Relaxed crystal structures

TaNbN2 (P63/mmc), relaxed in r2SCAN:
{"group": "P6_3/mmc", "cell": {"a": 2.949, "c": 22.868}, "sites": [["Nb", "4f", "1/3", "2/3", 0.0613], ["Ta", "4f", "1/3", "2/3", 0.1869], ["N", "2a", 0, 0, 0], ["N", "4e", 0, 0, 0.1249], ["N", "2b", 0, 0, 0.25]]}

TaNbN2 (P63mc), relaxed in r2SCAN:
{"group": "P6_3mc", "cell": {"a": 2.949, "c": 22.877}, "sites": [["Nb", "2b", "1/3", "2/3", 0.0617], ["Ta", "2b", "1/3", "2/3", 0.1873], ["Nb", "2b", "1/3", "2/3", 0.3133], ["Ta", "2b", "1/3", "2/3", 0.4389], ["N", "2a", 0, 0, -0.0001], ["N", "2a", 0, 0, 0.125], ["N", "2a", 0, 0, 0.2497], ["N", "2a", 0, 0, 0.3766]]}

TaNbN2 (P-6m2), relaxed in r2SCAN:
{"group": "P-6m2", "cell": {"a": 2.95, "c": 17.111}, "sites": [["Nb", "1e", "2/3", "1/3", 0], ["Nb", "2h", "1/3", "2/3", 0.1637], ["Ta", "2h", "1/3", "2/3", 0.3316], ["Ta", "1d", "1/3", "2/3", 0.5], ["N", "2g", 0, 0, 0.082], ["N", "2g", 0, 0, 0.2487], ["N", "2g", 0, 0, 0.4159]]}

TaMoCN (Pmm2), relaxed in r2SCAN:
{"group": "Pmm2", "cell": {"a": 2.93, "b": 2.849, "c": 10.134}, "sites": [["Ta", "1a", 0, 0, 0], ["Ta", "1c", 0.5, 0, 0.2536], ["Mo", "1a", 0, 0, 0.5049], ["Mo", "1c", 0.5, 0, 0.7508], ["N", "1d", 0.5, 0.5, 0.9192], ["N", "1b", 0, 0.5, 0.1665], ["C", "1d", 0.5, 0.5, 0.4218], ["C", "1b", 0, 0.5, 0.6703]]}

TaNbN2 (P-3m1), relaxed in r2SCAN:
{"group": "P-3m1", "cell": {"a": 2.955, "c": 11.342}, "sites": [["Nb", "2d", "1/3", "2/3", 0.1235], ["Ta", "2d", "1/3", "2/3", 0.3759], ["N", "1a", 0, 0, 0], ["N", "2c", 0, 0, 0.2516], ["N", "1b", 0, 0, 0.5]]}

TaNbN2 (P3m1), relaxed in r2SCAN:
{"group": "P3m1", "cell": {"a": 2.951, "c": 17.108}, "sites": [["Nb", "1b", "1/3", "2/3", 0.0825], ["Ta", "1b", "1/3", "2/3", 0.2505], ["Nb", "1b", "1/3", "2/3", 0.4185], ["Nb", "1c", "2/3", "1/3", 0.5822], ["Ta", "1c", "2/3", "1/3", 0.7502], ["Ta", "1c", "2/3", "1/3", 0.9183], ["N", "1a", 0, 0, -0.0001], ["N", "1a", 0, 0, 0.1671], ["N", "1a", 0, 0, 0.3335], ["N", "1a", 0, 0, 0.5003], ["N", "1a", 0, 0, 0.6672], ["N", "1a", 0, 0, 0.8342]]}

TaMoCN (P3m1), relaxed in r2SCAN:
{"group": "P3m1", "cell": {"a": 2.928, "c": 17.106}, "sites": [["Ta", "1a", 0, 0, 0], ["Ta", "1a", 0, 0, 0.1688], ["Ta", "1a", 0, 0, 0.3385], ["Mo", "1a", 0, 0, 0.5047], ["Mo", "1a", 0, 0, 0.6691], ["Mo", "1a", 0, 0, 0.8332], ["N", "1b", "1/3", "2/3", 0.0837], ["N", "1b", "1/3", "2/3", 0.2516], ["C", "1b", "1/3", "2/3", 0.4248], ["C", "1b", "1/3", "2/3", 0.5888], ["C", "1b", "1/3", "2/3", 0.7538], ["N", "1b", "1/3", "2/3", 0.9162]]}
